Relaxed structures: amorphous C60B40 at 2.718 g/cm³

A learned potential made each cell by melting and quenching, and DFT then relaxed it at 0 K.

A cell of the glass, at a fixed density (40 B and 60 C atoms), relaxed in r2SCAN+rVV10:
100
Lattice="8.8978 0 0 0 8.8978 0 0 0 8.8978" pbc="T T T"
C 1.351 7.939 0
B 1.906 4.091 0.091
B 3.115 8.305 0.118
C 0.742 0.424 0.229
B 0.168 4.191 0.423
B 2.36 6.7 0.456
C 3.043 0.822 0.766
B 6.355 8.809 0.753
B 8.285 0.514 1.006
C 1.709 1.278 1.011
B 5.099 6.711 1.029
C 8.551 6.022 1.141
C 5.475 1.135 1.165
C 4.148 1.582 1.152
B 1.359 2.841 1.162
C 6.256 4.601 1.345
B 0.914 6.991 1.333
C 3.656 7.198 1.369
C 7.853 1.942 1.451
C 8.718 3.12 1.531
B 4.027 3.045 1.652
C 6.325 2.138 1.77
C 2.619 3.725 1.809
B 7.823 4.676 1.769
C 7.351 8.376 1.822
C 5.571 3.429 2.033
C 6.033 5.985 2.074
B 2.285 6.363 2.142
B 7.537 6.824 2.247
B 1.504 0.536 2.555
C 1.508 7.821 2.697
C 7.333 1.67 2.828
C 2.259 4.924 2.841
B 3.144 7.692 2.807
B 1.377 2.984 2.895
C 8.456 3.889 2.962
C 7.186 0.231 3.131
C 5.419 6.025 3.315
B 5.282 3.531 3.537
C 0.959 4.301 3.512
C 1.254 1.672 3.612
C 7.843 2.662 3.835
C 5.882 8.83 3.8
C 8.058 7.023 3.861
B 3.325 4.421 3.955
B 0.706 7.472 3.988
C 4.851 4.94 4.08
B 5.38 7.36 4.133
C 3.789 7.587 4.188
C 7.995 8.44 4.175
C 5.028 0.908 4.26
C 5.28 2.345 4.557
B 3.742 0.16 4.671
C 0.026 1.913 4.71
B 2.364 1.863 4.704
B 6.719 2.804 4.915
C 3.084 3.251 5.015
B 0.734 4.343 5.03
B 7.749 6.272 5.188
B 2.981 6.789 5.221
C 1.48 6.921 5.244
B 8.582 0.384 5.268
C 2.482 0.566 5.534
C 5.843 6.609 5.513
C 8.354 4.983 5.569
C 5.023 5.319 5.604
B 1.339 8.432 5.644
C 4.404 2.87 5.689
C 0.423 2.891 5.865
B 0.779 5.819 6.022
B 1.931 3.571 6.103
C 3.803 5.995 6.27
C 6.848 3.267 6.416
C 6.844 6.83 6.378
B 5.356 4.026 6.468
C 8.147 3.968 6.616
B 3.444 0.596 6.69
C 4.251 1.873 6.817
C 0.175 8.717 6.776
C 6.779 1.882 6.952
C 5.532 1.375 7.194
B 1.05 2.239 7.17
B 7.763 0.734 7.393
B 4.436 6.926 7.413
B 3.388 5.166 7.522
C 0.774 5.797 7.58
B 0.579 7.423 7.643
C 4.089 8.412 7.638
C 5.449 0.086 7.701
C 2.142 3.161 7.677
C 0.394 0.987 7.752
B 3.654 2.922 7.785
C 8.574 4.663 7.909
C 6.91 6.967 7.874
C 4.514 4.163 8.008
C 6.759 8.501 8.109
C 2.135 5.533 8.371
C 5.545 6.431 8.431
B 8.12 6.075 8.481
B 5.557 4.883 8.817

A cell of the glass, at a fixed density (40 B and 60 C atoms), relaxed in r2SCAN+rVV10:
100
Lattice="8.8978 0 0 0 8.8978 0 0 0 8.8978" pbc="T T T"
C 1.71 0.33 0.179
B 7.296 1.42 0.171
B 2.334 7.805 0.168
C 6.72 8.006 0.2
B 4.806 2.343 0.313
C 4.479 0.812 0.523
B 0.083 3.523 0.477
C 7.672 5.743 0.548
B 4.056 4.508 0.558
B 1.668 5.374 0.563
B 8.135 8.77 0.658
C 0.143 5.039 0.815
C 4.875 6.75 1.055
C 2.296 6.755 1.26
B 1.61 1.223 1.359
C 0.741 2.509 1.429
C 4.685 3.406 1.43
C 6.952 2.079 1.488
C 6.08 7.484 1.524
B 8.438 1.476 1.608
C 3.729 6.836 1.805
C 4.592 0.612 1.936
B 7.216 6.382 1.861
B 6.187 3.318 1.961
C 8.336 0.058 2.199
B 0.523 5.625 2.377
C 1.36 6.998 2.438
C 5.613 8.644 2.432
B 6.948 0.86 2.753
C 2.128 1.258 2.787
C 1.385 2.642 2.838
C 3.954 3.144 2.805
B 3.694 1.468 2.941
B 2.468 3.726 3.026
C 0.478 8.175 2.973
C 8.022 6.077 3.166
C 3.965 6.813 3.186
C 6.211 3.994 3.39
C 1.877 5.041 3.509
B 2.485 6.536 3.563
C 1.398 0.255 3.688
C 4.839 3.819 3.761
B 4.988 8.15 3.78
C 8.499 7.32 3.907
B 6.783 5.426 3.952
B 0.533 2.538 4.13
B 0.379 5.081 4.107
B 5.36 6.435 4.089
C 6.941 1.403 4.305
C 3.858 0.099 4.479
B 2.415 8.395 4.53
B 6.633 2.948 4.613
B 7.488 8.218 4.661
C 0.642 1.086 4.754
C 4.228 1.361 4.896
C 4.275 4.395 4.948
C 6.035 7.724 4.901
C 0.14 3.768 4.988
B 1.878 5.643 5.023
C 0.373 6.611 5.023
C 8.095 0.68 5.138
C 5.695 1.732 5.163
C 4.653 5.69 5.219
C 1.754 7.183 5.319
C 7.676 3.821 5.602
C 7.231 5.289 5.631
C 3.139 2.088 5.691
B 3.215 3.634 5.671
B 1.616 1.681 5.861
C 8.275 6.279 6.073
C 1.069 3.725 6.179
C 2.097 4.689 6.217
C 5.412 7.711 6.187
C 4.763 6.423 6.452
B 8.217 0.603 6.649
B 6.013 5.262 6.593
B 5.831 1.496 6.777
B 1.759 7.7 6.767
B 7.136 3.193 6.888
C 5.251 8.846 7.044
C 1.103 2.612 7.12
B 3.714 2.153 7.191
C 8.229 7.018 7.215
C 0.291 8.238 7.281
C 7.419 1.631 7.515
C 5.974 3.971 7.462
B 2.837 5.066 7.52
C 3.875 6.234 7.622
B 3.794 8.881 7.573
C 5.03 2.767 7.732
C 3.009 7.531 7.728
B 8.615 2.715 7.873
B 2.195 2.824 8.337
C 7.302 6.743 8.331
B 3.02 1.219 8.536
B 6.316 5.34 8.472
B 5.516 8.84 8.544
C 0.435 8.74 8.622
C 2.627 4.272 8.843
C 4.825 5.799 8.888

A cell of the glass, at a fixed density (40 B and 60 C atoms), relaxed in r2SCAN+rVV10:
100
Lattice="8.8978 0 0 0 8.8978 0 0 0 8.8978" pbc="T T T"
B 0.838 6.001 0.231
C 3.363 5.548 0.319
C 3.609 0.011 0.422
B 6.083 6.808 0.418
C 6.117 0.652 0.626
C 1.165 7.545 0.593
C 3.298 1.503 0.7
B 7.537 0.216 0.901
C 4.501 2.383 0.85
B 7.024 2.509 0.865
C 7.459 7.461 0.864
B 0.944 1.435 1.023
C 4.341 4.903 1.133
C 8.839 5.208 1.258
C 5.76 1.897 1.439
B 7.5 5.974 1.418
B 5.665 5.628 1.553
B 3.783 7.913 1.591
B 0.239 3.719 1.736
C 5.142 7.187 1.69
B 6.269 8.269 1.679
C 8.612 0.92 1.754
B 4.109 3.57 1.755
C 2.302 1.533 1.891
C 8.127 2.478 1.981
C 1.129 7.624 2.149
C 1.59 3.853 2.465
B 0.62 6.152 2.55
C 2.534 2.854 2.556
C 2.574 7.868 2.682
C 0.204 8.818 2.817
C 1.79 5.189 2.934
C 2.537 0.485 3.049
C 6.002 1.77 2.97
C 6.695 5.536 2.995
B 5.479 6.509 3.054
C 3.818 3.148 3.241
B 6.323 0.201 3.308
C 7.206 2.649 3.316
B 7.883 6.642 3.417
C 3.957 0.67 3.485
C 7.863 8.254 3.548
C 4.629 1.965 3.635
B 7.371 4.196 3.622
C 2.924 5.565 3.649
C 3.218 6.92 3.701
C 4.903 8.617 3.747
C 1.149 0.518 3.849
C 4.616 7.254 4.142
B 3.773 4.399 4.158
B 0.222 5.95 4.385
C 0.494 1.747 4.518
B 7.874 1.882 4.525
B 0.96 3.259 4.478
C 8.705 4.437 4.54
B 7.093 8.868 4.866
B 8.177 7.305 5.002
B 1.46 8.514 5.088
C 4.66 1.987 5.25
C 5.376 6.845 5.387
B 3.071 1.841 5.494
C 2.129 3.126 5.51
C 4.481 4.353 5.545
C 0.928 7.086 5.457
C 6.658 7.557 5.61
C 5.357 3.178 5.665
C 2.537 0.416 5.845
C 7.15 1.243 5.898
B 8.063 4.16 5.9
B 1.05 2.05 5.976
B 6.831 2.943 5.959
B 5.295 5.5 6.032
B 5.524 1.043 6.082
B 3.193 3.803 6.35
C 1.557 6.651 6.722
C 3.356 8.579 6.659
B 5.548 7.634 6.802
B 7.499 7.277 6.897
C 4.783 0.093 7.031
C 8.149 0.844 6.992
C 7.533 5.733 7.233
C 0.197 1.955 7.305
C 8.648 4.882 7.27
C 2.768 7.345 7.25
C 6.127 5.275 7.373
B 8.234 3.317 7.456
C 8.247 8.487 7.508
C 1.098 5.535 7.586
C 3.252 3.476 7.844
C 5.381 6.564 7.939
B 3.811 6.492 8.128
C 5.956 4.055 8.174
B 2.437 4.778 8.237
C 7.046 3.258 8.443
C 1.055 1.894 8.502
B 2.469 2.288 8.466
B 4.946 0.243 8.558
B 4.604 3.455 8.625
B 2.446 8.019 8.739
B 8.722 7.968 8.875

A cell of the glass, at a fixed density (40 B and 60 C atoms), relaxed in r2SCAN+rVV10:
100
Lattice="8.8978 0 0 0 8.8978 0 0 0 8.8978" pbc="T T T"
C 3.228 1.835 0.147
B 1.131 3.29 0.131
B 6.509 4.755 0.322
C 0.33 5.619 0.315
C 1.468 8.091 0.37
C 7.159 3.189 0.702
B 5.903 7.314 0.811
C 6.472 8.848 0.81
C 5.731 3.454 0.919
C 3.326 5.264 0.979
B 7.849 0.466 1.1
C 6.675 6.037 1.193
B 8.192 6.332 1.178
B 4.281 7.624 1.246
B 2.617 7.891 1.261
C 2.94 1.364 1.426
C 0.825 3.053 1.682
B 0.81 5.611 1.741
C 3.227 6.563 1.744
B 0.873 8.119 1.887
C 3.594 0.173 1.959
B 8.071 3.132 2.046
C 2.851 4.287 1.962
B 5.457 8.601 1.961
B 1.621 1.772 2.12
B 5.253 3.613 2.364
C 1.444 4.364 2.371
C 0.191 6.851 2.475
C 8.225 0.627 2.646
B 7.074 5.73 2.666
C 0.839 0.521 2.796
C 3.792 3.752 2.832
C 7.74 1.963 3.129
C 7.649 4.348 3.052
C 3.094 6.457 3.277
C 3.729 0.209 3.495
B 5.303 0.465 3.507
C 6.206 4.092 3.545
B 6.275 7.939 3.523
B 4.014 5.278 3.587
C 7.683 8.539 3.656
C 6.391 1.664 3.83
C 1.197 4.627 3.867
B 1.629 6.218 3.918
C 6.419 6.442 3.908
B 1.24 1.603 4.016
C 5.467 5.34 4.107
B 8.607 7.285 4.052
B 3.555 7.684 4.141
C 8.668 4.15 4.205
C 8.765 2.566 4.339
C 3.444 3.713 4.265
B 0.951 8.845 4.333
B 2.869 1.141 4.399
B 5.762 2.924 4.425
C 6.597 0.324 4.552
C 2.17 4.011 4.789
C 1.234 7.435 4.835
C 7.693 6.359 4.997
C 4.519 3.486 5.281
C 8.128 4.927 5.395
C 4.926 5.08 5.522
C 3.991 7.563 5.634
C 8.564 2.079 5.717
B 0.52 0.867 5.762
C 3.619 1.178 5.751
B 6.538 0.376 6.092
C 1.852 3.901 6.155
C 7.022 6.832 6.212
C 4.308 6.283 6.251
C 1.236 7.463 6.275
C 4.058 8.85 6.332
C 3.943 2.57 6.354
B 7.347 4.145 6.457
B 5.963 5.762 6.618
C 7.643 2.673 6.667
C 0.949 8.796 6.833
B 0.858 4.887 6.861
B 6.317 1.807 6.983
C 2.633 3.041 6.96
C 7.097 8.011 7.009
C 1.24 6.39 7.104
C 4.941 2.481 7.433
B 8.376 8.841 7.403
C 6.395 4.732 7.659
B 4.522 0.016 7.801
B 4.215 6.255 7.813
B 7.788 3.887 8.237
B 6.084 8.217 8.208
B 1.018 0.321 8.342
B 7.486 2.021 8.263
C 2.325 2.652 8.289
C 0.324 4.422 8.304
B 5.031 3.877 8.421
C 4.478 1.492 8.453
B 1.098 6.765 8.577
C 4.622 7.532 8.577
C 8.546 0.93 8.673
B 5.89 0.999 8.678
C 3.95 5.032 8.677

A cell of the glass, at a fixed density (40 B and 60 C atoms), relaxed in r2SCAN+rVV10:
100
Lattice="8.8978 0 0 0 8.8978 0 0 0 8.8978" pbc="T T T"
B 0.047 2.005 0.044
B 7.239 0.947 0.117
C 1.988 6.447 0.104
B 5.834 5.567 0.281
B 0.676 8.591 0.427
C 8.808 4.891 0.522
C 2.213 0.456 0.595
C 3.583 0.016 0.729
C 6.486 7.028 0.679
B 1.309 5.292 0.825
C 4.692 2.324 0.881
C 6.516 4.235 0.901
B 2.087 3.286 1.135
C 3.708 3.352 1.156
B 3.079 6.685 1.334
C 7.474 1.813 1.378
B 6.092 2.757 1.469
C 7.926 4.391 1.464
B 8.612 2.788 1.725
C 3.987 7.893 1.672
B 5.385 7.153 1.819
B 7.681 7.182 1.76
C 8.844 8.221 1.853
B 1.773 1.032 1.965
C 1.193 2.494 2.201
C 4.056 4.331 2.187
C 1.833 4.984 2.23
B 7.789 0.415 2.345
B 5.543 4.606 2.411
C 3.169 5.508 2.422
C 8.092 4.86 2.892
C 5.873 6.151 2.999
C 7.418 6.242 3.008
B 0.965 8 3.132
B 0.709 5.224 3.201
B 3.606 8.565 3.236
C 2.068 0.241 3.256
B 5.788 1.584 3.288
C 5.968 3.163 3.288
C 4.348 1.09 3.355
C 6.787 0.451 3.57
C 1.126 2.616 3.725
B 7.417 3.643 3.723
B 4.383 3.554 3.772
C 3.561 2.115 3.898
B 3.568 6.04 3.901
C 8.551 2.445 4.008
C 0.769 6.685 4.016
C 8.074 1.048 4.158
C 2.116 1.56 4.205
C 8.157 6.677 4.316
B 1.44 3.998 4.394
C 5.402 6.746 4.366
C 3.917 7.453 4.408
C 3.957 4.772 4.777
B 6.278 8.088 4.763
B 1.375 5.565 4.94
B 4.567 1.548 5.162
C 8.102 3.176 5.25
B 8.623 0.142 5.264
C 7.75 7.798 5.295
C 2.624 4.513 5.391
B 5.145 5.493 5.446
C 7.821 5.741 5.436
C 2.135 0.925 5.528
B 7.135 4.402 5.466
B 0.021 4.544 5.674
B 7.517 1.768 5.794
C 3.947 8.117 5.925
C 5.893 1.839 5.987
C 3.505 0.8 6.051
C 1.132 0.184 6.194
C 5.468 8.215 6.196
C 7.643 6.863 6.473
B 5.238 3.109 6.561
C 2.583 3.729 6.609
C 6.1 4.351 6.607
B 8.72 0.91 6.842
B 5.774 0.632 6.913
C 3.018 7.484 6.948
C 0.379 4.44 7.122
C 6.104 7.17 7.106
C 1.721 7.962 7.059
C 3.792 3.042 7.198
B 5.545 5.697 7.331
C 3.505 1.534 7.486
C 1.454 3.672 7.453
B 8.647 6.586 7.645
B 6.817 4.622 8.024
C 8.34 4.994 8.087
B 3.246 6.405 8.075
C 0.992 7.367 8.241
C 8.561 0.716 8.317
C 5.984 0.366 8.416
B 2.272 1.533 8.427
C 4.399 5.432 8.412
C 6.219 7.824 8.414
B 3.987 3.945 8.502
C 1.389 2.819 8.661
B 4.514 1.019 8.821

A cell of the glass, at a fixed density (40 B and 60 C atoms), relaxed in r2SCAN+rVV10:
100
Lattice="8.8978 0 0 0 8.8978 0 0 0 8.8978" pbc="T T T"
B 3.653 8.052 0.118
C 5.98 0.337 0.33
B 5.283 4.139 0.262
C 2.374 7.109 0.372
B 0.734 4.266 0.475
C 8.698 6.671 0.469
C 4.781 2.523 0.577
B 5.004 7.077 0.635
C 2.233 1.685 0.805
C 8.591 3.109 0.759
C 7.563 7.576 0.822
B 0.151 8.541 0.764
C 4.35 5.372 0.946
C 3.199 2.721 1.064
C 0.24 5.616 1.425
C 2.875 5.917 1.389
C 6.425 0.537 1.618
C 1.646 5.077 1.612
B 2.24 7.828 1.759
C 4.312 7.876 1.816
B 5.601 2.873 1.868
C 1.914 1.096 2.007
C 8.143 2.513 1.994
B 5.437 4.704 1.955
C 7.371 8.382 1.957
C 1.071 8.783 2.028
C 6.813 1.824 2.263
B 5.141 0.019 2.548
C 3.175 3.019 2.522
C 3.257 6.983 2.495
B 1.863 3.986 2.642
B 8.125 5.525 2.561
C 6.639 5.221 2.804
C 4.551 3.515 2.903
C 2.702 1.67 3.068
C 8.675 2.685 3.3
C 7.76 8.571 3.334
B 0.39 8.631 3.376
C 6.982 1.079 3.684
C 0.79 3.635 3.687
C 8.732 6.304 3.802
B 6.275 6.405 3.802
C 5.524 0.589 3.978
B 3.507 6.637 3.968
C 4.918 3.914 4.181
C 7.55 7.211 4.173
C 3.072 1.21 4.304
B 6.389 4.544 4.341
C 7.928 2.038 4.415
B 8.831 4.846 4.368
B 1.107 6.822 4.428
C 4.926 6.859 4.509
C 1.046 8.48 4.726
B 4.484 1.401 4.817
C 2.36 6.152 4.983
B 5.551 8.211 4.979
B 1.446 3.514 5.091
B 2.405 0.152 5.182
B 5.287 5.558 5.228
B 7.06 3.112 5.312
B 3.938 4.172 5.337
C 2.374 4.68 5.508
B 8.697 1.558 5.744
B 7.799 4.682 5.675
B 7.726 7.435 5.733
C 0.244 8.116 5.869
C 1.012 2.446 6.188
C 6.433 8.358 6.24
C 4.782 1.943 6.3
B 2.907 6.889 6.275
C 6.27 2.194 6.362
B 7.102 0.842 6.524
C 4.058 3.213 6.482
C 7.669 5.986 6.591
C 2.731 8.407 6.576
B 4.754 5.045 6.744
C 2.334 4.709 7.089
B 1.16 8.136 7.085
B 0.117 3.454 7.183
B 6.961 3.499 7.213
C 6.295 5.866 7.23
C 3.433 5.805 7.279
C 4.489 1.018 7.448
C 1.893 2.292 7.381
B 6.209 7.4 7.404
C 2.963 3.367 7.474
B 8.297 1.15 7.642
C 3.649 8.893 7.648
B 8.861 6.008 7.704
C 5.987 4.565 7.819
C 0.908 4.711 7.785
B 6.74 1.84 7.897
C 0.579 0.367 8.311
C 8.048 2.705 8.289
C 1.646 1.424 8.443
B 1.03 7.249 8.499
C 5.329 1.424 8.584
B 3.686 6.387 8.646
B 3.652 3.566 8.862
C 6.327 7.845 8.873
